Relaxed structures: P6/mmm VB2(10-12) on Fm-3m MgO(100)

1 cell of VB2(10-12) on 2 of MgO(100), with [1-210] along [011]; the film is strained by −0.9% and −1.1% in the plane and +0.5% along its normal. The learned potential PET-MAD placed the film on the substrate, for up to three pairs of terminations. DFT then relaxed up to 6 Å on each side of the interface, with the rest of the substrate held and the rest of the film rigid, and the same atoms of each slab alone.

The interface (16 B, 18 Mg, 18 O and 8 V atoms), relaxed in r2SCAN+rVV10:
60
Lattice="2.9591 0 0 0 5.9181 0 0 0 43.2" pbc="T T F"
O 1.477 1.479 7.335
O 1.477 4.438 7.335
Mg 2.956 0 7.351
Mg 2.956 2.959 7.351
Mg 1.477 1.479 9.44
Mg 1.477 4.438 9.44
O 2.956 -0.001 9.459
O 2.956 2.958 9.459
Mg 2.957 0 11.534
Mg 2.957 2.959 11.534
O 1.478 1.479 11.552
O 1.478 4.438 11.552
O 0 0 13.634
Mg 1.48 1.48 13.634
O 0 2.959 13.634
Mg 1.48 4.439 13.634
Mg 0 0 15.727
O 1.48 1.48 15.727
Mg 0 2.959 15.727
O 1.48 4.439 15.727
O 0 0 17.819
Mg 1.48 1.48 17.819
O 0 2.959 17.819
Mg 1.48 4.439 17.819
O 1.48 1.479 19.918
Mg 0 2.966 19.918
O 1.48 4.438 19.909
Mg 0 5.911 19.916
Mg 1.48 1.472 21.993
O 0 2.986 22.019
Mg 1.48 4.443 22.018
O 0 5.891 22.02
O 1.48 1.477 23.988
Mg 0.001 2.875 24.131
Mg 0.001 0.083 24.181
O 1.48 4.439 24.237
V 1.48 4.32 26.253
B 1.481 2.056 26.599
B 0.001 2.801 26.777
V 0.001 0.664 27.509
B 0.001 4.328 27.83
B 1.481 5.081 28.296
V 1.481 2.869 28.763
B 1.481 0.641 29.173
B 0.001 1.381 29.606
V 0.001 5.071 30.05
B 0.001 2.85 30.479
B 1.481 3.582 30.912
V 1.481 1.364 31.354
B 1.481 5.052 31.785
B 0.001 5.788 32.214
V 0.001 3.583 32.647
B 0.001 1.353 33.071
B 1.48 2.112 33.505
V 1.481 5.776 33.908
B 1.48 3.564 34.505
B 0.001 4.281 34.983
V 0 1.985 35.145
B 0.001 5.805 35.747
B 1.481 0.704 35.966

The strained slab of P6/mmm VB2(10-12) alone (16 B and 8 V atoms), relaxed in r2SCAN+rVV10:
24
Lattice="2.9591 0 0 0 5.9181 0 0 0 23.04" pbc="T T F"
V 1.482 4.283 6.684
B 1.482 2.043 6.966
B 0.002 2.77 7.104
V 0.002 0.652 7.883
B 0.002 4.306 8.201
B 1.482 5.068 8.68
V 1.482 2.857 9.158
B 1.482 0.631 9.55
B 0.002 1.372 9.979
V 0.002 5.058 10.423
B 0.002 2.837 10.857
B 1.482 3.567 11.294
V 1.482 1.349 11.733
B 1.482 5.037 12.163
B 0.002 5.773 12.592
V 0.002 3.568 13.026
B 0.002 1.338 13.449
B 1.482 2.096 13.883
V 1.482 5.761 14.286
B 1.481 3.549 14.883
B 0.002 4.266 15.361
V 0.001 1.97 15.523
B 0.002 5.789 16.126
B 1.482 0.689 16.345

The interface (16 B, 18 Mg, 18 O and 8 V atoms), relaxed in r2SCAN+rVV10:
60
Lattice="2.9591 0 0 0 5.9181 0 0 0 43.2" pbc="T T F"
Mg 2.956 0 7.407
O 1.477 1.479 7.391
Mg 2.956 2.959 7.407
O 1.477 4.438 7.391
O 2.956 -0.001 9.514
Mg 1.477 1.479 9.495
O 2.956 2.958 9.514
Mg 1.477 4.438 9.495
Mg 2.957 0 11.59
O 1.478 1.479 11.607
Mg 2.957 2.959 11.59
O 1.478 4.438 11.607
O 0 0 13.69
Mg 1.48 1.48 13.69
O 0 2.959 13.69
Mg 1.48 4.439 13.69
Mg 0 0 15.782
O 1.48 1.48 15.782
Mg 0 2.959 15.782
O 1.48 4.439 15.782
O 0 0 17.874
Mg 1.48 1.48 17.874
O 0 2.959 17.874
Mg 1.48 4.439 17.874
O 1.48 1.479 19.977
Mg 0 2.964 19.975
O 1.48 4.439 19.966
Mg 0 5.914 19.973
Mg 1.48 1.466 22.062
O 0.001 2.988 22.076
Mg 1.48 4.449 22.067
O 0.001 5.891 22.082
O 1.48 1.482 24.067
Mg 0.001 2.873 24.172
Mg 0.001 0.112 24.286
O 1.481 4.426 24.285
B 1.482 4.355 25.863
B 0.002 5.107 26.535
V 0.002 3.03 27.091
B 0.002 0.758 27.186
B 1.482 1.483 27.669
V 1.482 5.183 28.221
B 1.482 2.93 28.674
B 0.002 3.691 29.117
V 0.003 1.466 29.571
B 0.002 5.171 29.97
B 1.482 5.908 30.405
V 1.482 3.689 30.838
B 1.483 1.461 31.284
B 0.003 2.188 31.715
V 0.002 5.891 32.154
B 0.002 3.656 32.586
B 1.482 4.396 33.011
V 1.482 2.18 33.407
B 1.48 5.868 33.903
B 0.001 0.704 34.356
V 0.002 4.356 34.677
B 0 2.217 35.427
B 1.482 2.955 35.611
V 1.48 0.715 35.884

The strained slab of P6/mmm VB2(10-12) alone (16 B and 8 V atoms), relaxed in r2SCAN+rVV10:
24
Lattice="2.9591 0 0 0 5.9181 0 0 0 23.04" pbc="T T F"
B 1.486 4.352 6.689
B 0.006 5.129 6.912
V 0.006 3.03 7.492
B 0.006 0.737 7.696
B 1.486 1.465 8.148
V 1.486 5.189 8.729
B 1.486 2.929 9.123
B 0.006 3.693 9.563
V 0.006 1.46 10.012
B 0.006 5.165 10.438
B 1.486 5.905 10.871
V 1.486 3.682 11.299
B 1.486 1.459 11.743
B 0.007 2.187 12.174
V 0.006 5.889 12.613
B 0.006 3.654 13.045
B 1.486 4.394 13.471
V 1.486 2.179 13.866
B 1.484 5.866 14.363
B 0.004 0.703 14.815
V 0.006 4.354 15.136
B 0.004 2.215 15.886
B 1.485 2.953 16.07
V 1.483 0.713 16.343
